Relaxed structures: Fm-3m Al(100) on P21/c ZrO2(110)

15 cells of Al(100) on 3 of ZrO2(110), with [011] along [1-11]; the film is strained by +1.4% and −3.5% in the plane and +1.3% along its normal. The learned potential PET-MAD placed the film on the substrate, for up to three pairs of terminations. DFT then relaxed up to 6 Å on each side of the interface, with the rest of the substrate held and the rest of the film rigid, and the same atoms of each slab alone.

The interface (Al90O120Zr60), relaxed in r2SCAN+rVV10:
270
Lattice="4.4875 7.2795 0 -11.467 7.2795 0 0 0 43.2" pbc="T T F"
O -2.538 4.173 7.009
O -8.686 11.453 7.009
O -3.368 11.453 7.009
O -5.057 4.269 7.064
O 0.261 4.269 7.064
O -7.554 7.166 7.139
O -2.236 7.166 7.139
O 3.083 7.166 7.139
O -5.888 11.549 7.064
O -10.162 7.774 7.345
O -4.844 7.774 7.345
O 0.474 7.774 7.345
Zr -3.884 2.585 7.382
Zr 1.434 2.585 7.382
Zr -4.715 9.865 7.382
Zr -9.099 5.926 7.509
Zr -3.781 5.926 7.509
Zr 1.537 5.926 7.509
O -0.243 2.266 8.504
O -6.391 9.546 8.504
O -1.073 9.546 8.504
Zr -1.214 4.085 8.636
Zr -7.363 11.365 8.636
Zr -2.045 11.365 8.636
Zr -6.528 7.501 8.79
Zr -1.21 7.501 8.79
Zr 4.108 7.501 8.79
O -2.883 2.708 9.033
O -9.032 9.987 9.033
O -3.714 9.987 9.033
O -5.261 5.817 9.099
O 0.057 5.817 9.099
O -6.092 13.097 9.099
O -7.942 5.721 9.215
O -2.624 5.721 9.215
O 2.694 5.721 9.215
O -7.729 7.93 10.563
O -2.41 7.93 10.563
O 2.908 7.93 10.563
O -10.381 8.019 10.644
O -5.063 8.019 10.644
O 0.255 8.019 10.644
O -1.221 3.644 10.733
O -7.37 10.924 10.733
O -2.052 10.924 10.733
Zr -9.193 6.253 10.874
Zr -3.875 6.253 10.874
Zr 1.443 6.253 10.874
Zr -2.947 2.401 11.078
Zr -9.096 9.68 11.078
Zr -3.778 9.68 11.078
O -3.881 4.216 11.318
O 1.438 4.216 11.318
O -4.711 11.495 11.318
O -5.623 5.966 12.047
O -0.305 5.966 12.047
O -6.454 13.246 12.047
Zr -0.359 0.512 12.355
Zr -6.508 7.791 12.355
Zr -1.19 7.791 12.355
Zr -5.623 3.964 12.548
Zr -0.304 3.964 12.548
Zr -6.453 11.244 12.548
O -8.283 6.591 12.654
O -2.964 6.591 12.654
O 2.354 6.591 12.654
O -1.732 2.24 12.816
O 0.927 2.185 12.763
O -7.88 9.519 12.816
O -5.221 9.465 12.763
O -2.562 9.519 12.816
O 0.097 9.465 12.763
O -6.909 4.419 14.209
O -1.591 4.419 14.209
O -7.74 11.699 14.209
O -4.25 4.474 14.262
O 1.068 4.474 14.262
O -5.081 11.753 14.262
O -6.507 7.347 14.371
O -1.189 7.347 14.371
O 4.129 7.347 14.371
Zr -3.018 2.695 14.477
Zr -9.167 9.974 14.477
Zr -3.849 9.974 14.477
Zr -8.282 6.147 14.67
Zr -2.963 6.147 14.67
Zr 2.355 6.147 14.67
O -9.166 7.972 14.978
O -3.848 7.972 14.978
O 1.47 7.972 14.978
O 0.525 2.43 15.685
O -5.623 9.709 15.685
O -0.305 9.709 15.685
Zr -5.677 4.255 15.994
Zr -0.359 4.255 15.994
Zr -6.508 11.535 15.994
Zr -10.941 7.707 16.186
Zr -5.623 7.707 16.186
Zr -0.304 7.707 16.186
O -2.134 3.055 16.293
O -8.283 10.335 16.293
O -2.964 10.335 16.293
O -4.391 5.928 16.401
O 0.927 5.928 16.401
O -5.221 13.208 16.401
O -7.05 5.983 16.454
O -1.732 5.983 16.454
O 3.587 5.983 16.454
O -0.76 0.883 17.847
O -6.909 8.162 17.847
O -1.591 8.162 17.847
O -9.568 8.217 17.901
O -4.25 8.217 17.901
O 1.068 8.217 17.901
O -5.676 3.811 18.009
O -0.358 3.811 18.009
O -6.507 11.09 18.009
Zr -8.336 6.438 18.115
Zr -3.018 6.438 18.115
Zr 2.3 6.438 18.115
Zr -2.133 2.611 18.308
Zr -8.282 9.89 18.308
Zr -2.964 9.89 18.308
O -3.017 4.436 18.617
O 2.301 4.436 18.617
O -3.848 11.716 18.617
O -4.806 6.17 19.3
O 0.511 6.168 19.306
O -5.652 13.448 19.298
Zr -10.993 8.003 19.624
Zr -5.688 7.993 19.623
Zr -0.365 7.995 19.637
Zr -4.782 4.175 19.818
Zr 0.53 4.167 19.814
Zr -5.613 11.446 19.813
O -7.484 6.816 19.944
O 3.147 6.843 19.927
O -3.551 2.396 20.049
O -2.15 6.814 19.963
O -9.706 9.662 20.03
O -4.382 9.656 20.031
O -0.904 2.46 20.104
O -7.047 9.735 20.095
O -1.723 9.739 20.094
O -0.748 4.633 21.484
O -6.059 4.653 21.468
O 1.902 4.659 21.496
O -6.919 11.923 21.473
O -4.237 11.941 21.459
O -3.409 4.717 21.553
O -11.003 7.541 21.633
O -0.326 7.542 21.644
O -5.686 7.552 21.627
Zr -3.005 10.221 21.742
Zr -2.193 2.933 21.773
Zr -8.333 10.174 21.76
Zr 3.203 6.361 21.913
Zr -7.462 6.353 21.989
Zr -2.065 6.366 22.012
O -8.32 8.204 22.283
O -2.961 8.221 22.314
O 2.35 8.232 22.333
O -4.032 2.643 22.926
O -4.806 9.935 22.917
O 1.334 2.609 22.952
Zr 0.507 4.441 23.212
Zr -4.848 4.489 23.24
Zr -5.678 11.759 23.201
Zr -10.087 7.858 23.445
Zr -4.746 7.94 23.37
O -8.974 6.12 23.474
Zr 0.602 7.916 23.456
O -1.368 3.43 23.627
O 1.848 6.078 23.573
O -7.447 10.556 23.587
O -2.277 10.807 23.588
O -3.51 6.147 23.693
O -0.731 6.206 23.75
O -6.157 6.278 23.755
O -7.097 13.482 23.761
Al 3.036 6.146 25.054
Al -7.513 10.026 25.321
Al -2.746 10.77 25.349
Al -1.672 3.26 25.411
Al -6.289 6.146 25.636
Al -3.236 6.366 25.567
Al -0.561 5.984 25.693
Al 1.556 3.977 26.128
Al -1.315 8.644 26.071
Al 0.238 1.356 26.185
Al -4.383 3.929 26.152
Al -8.629 7.559 26.164
Al 1.45 8.087 26.225
Al -4.888 8.58 26.212
Al -5.377 11.609 26.182
Al -2.263 4.826 27.911
Al -7.633 11.614 27.911
Al -4.584 6.214 28.028
Al -6.138 13.958 28.007
Al -0.05 3.363 28.148
Al -8.244 5.345 28.052
Al 1.531 5.821 28.07
Al -6.795 7.778 28.127
Al -9.122 9.266 28.121
Al -0.737 7.22 28.235
Al -3.044 8.627 28.202
Al -1.624 11.054 28.155
Al -1.419 0.925 28.284
Al -3.749 2.384 28.254
Al -5.313 10.143 28.322
Al -1.857 2.896 30.146
Al 1.941 3.874 30.12
Al -4.136 4.357 30.129
Al -0.366 5.271 30.125
Al -6.436 5.786 30.107
Al 3.435 6.238 30.087
Al -2.652 6.719 30.111
Al -8.73 7.228 30.103
Al -7.251 9.678 30.136
Al -5.731 12.11 30.13
Al 0.474 1.419 30.151
Al 1.134 7.696 30.195
Al -4.94 8.168 30.184
Al -1.157 9.178 30.183
Al -3.435 10.65 30.161
Al -1.45 0.928 32.129
Al -3.744 2.384 32.129
Al 0.045 3.354 32.129
Al -6.037 3.839 32.129
Al -2.248 4.81 32.129
Al -8.331 5.295 32.129
Al 1.541 5.781 32.129
Al -4.541 6.266 32.129
Al -10.624 6.751 32.129
Al -0.752 7.236 32.129
Al -6.835 7.722 32.129
Al -3.046 8.692 32.129
Al -9.128 9.178 32.129
Al -5.339 10.148 32.129
Al -7.632 11.604 32.129
Al 0.446 1.415 34.161
Al -1.848 2.871 34.161
Al 1.941 3.841 34.161
Al -4.141 4.327 34.161
Al -0.352 5.297 34.161
Al -6.435 5.782 34.161
Al 3.437 6.268 34.161
Al -2.645 6.753 34.161
Al -8.728 7.238 34.161
Al 1.144 7.724 34.161
Al -4.939 8.209 34.161
Al -1.15 9.18 34.161
Al -7.232 9.665 34.161
Al -3.443 10.636 34.161
Al -5.736 12.091 34.161
Al -1.449 0.928 36.207
Al -3.742 2.384 36.207
Al 0.047 3.354 36.207
Al -6.036 3.84 36.207
Al -2.246 4.81 36.207
Al -8.329 5.295 36.207
Al 1.543 5.781 36.207
Al -4.54 6.266 36.207
Al -10.622 6.751 36.207
Al -0.751 7.237 36.207
Al -6.833 7.722 36.207
Al -3.044 8.693 36.207
Al -9.127 9.178 36.207
Al -5.337 10.148 36.207
Al -7.631 11.604 36.207

The strained slab of Fm-3m Al(100) alone (Al90), relaxed in r2SCAN+rVV10:
90
Lattice="4.4875 7.2795 0 -11.467 7.2795 0 0 0 24" pbc="T T F"
Al 0.451 1.409 6.992
Al -1.842 2.864 6.992
Al 1.947 3.835 6.992
Al -4.136 4.32 6.992
Al -0.346 5.291 6.992
Al -6.429 5.776 6.992
Al 3.443 6.261 6.992
Al -2.64 6.747 6.992
Al -8.722 7.232 6.992
Al 1.149 7.717 6.992
Al -4.933 8.203 6.992
Al -1.144 9.173 6.992
Al -7.227 9.659 6.992
Al -3.437 10.629 6.992
Al -5.731 12.085 6.992
Al -1.444 0.923 9.023
Al -3.737 2.379 9.023
Al 0.052 3.35 9.023
Al -6.03 3.835 9.023
Al -2.241 4.806 9.023
Al -8.324 5.291 9.023
Al 1.548 5.776 9.023
Al -4.535 6.261 9.023
Al -10.617 6.747 9.023
Al -0.745 7.232 9.023
Al -6.828 7.717 9.023
Al -3.039 8.688 9.023
Al -9.121 9.173 9.023
Al -5.332 10.144 9.023
Al -7.625 11.6 9.023
Al 0.451 1.408 11.011
Al -1.843 2.864 11.011
Al 1.947 3.835 11.011
Al -4.136 4.32 11.011
Al -0.347 5.291 11.011
Al -6.429 5.776 11.011
Al 3.442 6.261 11.011
Al -2.64 6.747 11.011
Al -8.723 7.232 11.011
Al 1.149 7.717 11.011
Al -4.934 8.202 11.011
Al -1.144 9.173 11.011
Al -7.227 9.658 11.011
Al -3.438 10.629 11.011
Al -5.731 12.085 11.011
Al -1.444 0.923 13.015
Al -3.738 2.379 13.015
Al 0.052 3.349 13.015
Al -6.031 3.834 13.015
Al -2.242 4.805 13.015
Al -8.325 5.29 13.015
Al 1.547 5.776 13.015
Al -4.535 6.261 13.015
Al -10.618 6.746 13.015
Al -0.746 7.232 13.015
Al -6.829 7.717 13.015
Al -3.039 8.688 13.015
Al -9.122 9.173 13.015
Al -5.333 10.143 13.015
Al -7.626 11.599 13.015
Al 0.452 1.41 15.047
Al -1.842 2.866 15.047
Al 1.947 3.836 15.047
Al -4.135 4.322 15.047
Al -0.346 5.292 15.047
Al -6.429 5.778 15.047
Al 3.443 6.263 15.047
Al -2.639 6.748 15.047
Al -8.722 7.233 15.047
Al 1.15 7.719 15.047
Al -4.933 8.204 15.047
Al -1.143 9.175 15.047
Al -7.226 9.66 15.047
Al -3.437 10.631 15.047
Al -5.73 12.086 15.047
Al -1.443 0.923 17.093
Al -3.736 2.379 17.093
Al 0.053 3.349 17.093
Al -6.029 3.835 17.093
Al -2.24 4.805 17.093
Al -8.323 5.29 17.093
Al 1.549 5.776 17.093
Al -4.534 6.261 17.093
Al -10.616 6.746 17.093
Al -0.744 7.232 17.093
Al -6.827 7.717 17.093
Al -3.038 8.688 17.093
Al -9.12 9.173 17.093
Al -5.331 10.143 17.093
Al -7.625 11.599 17.093
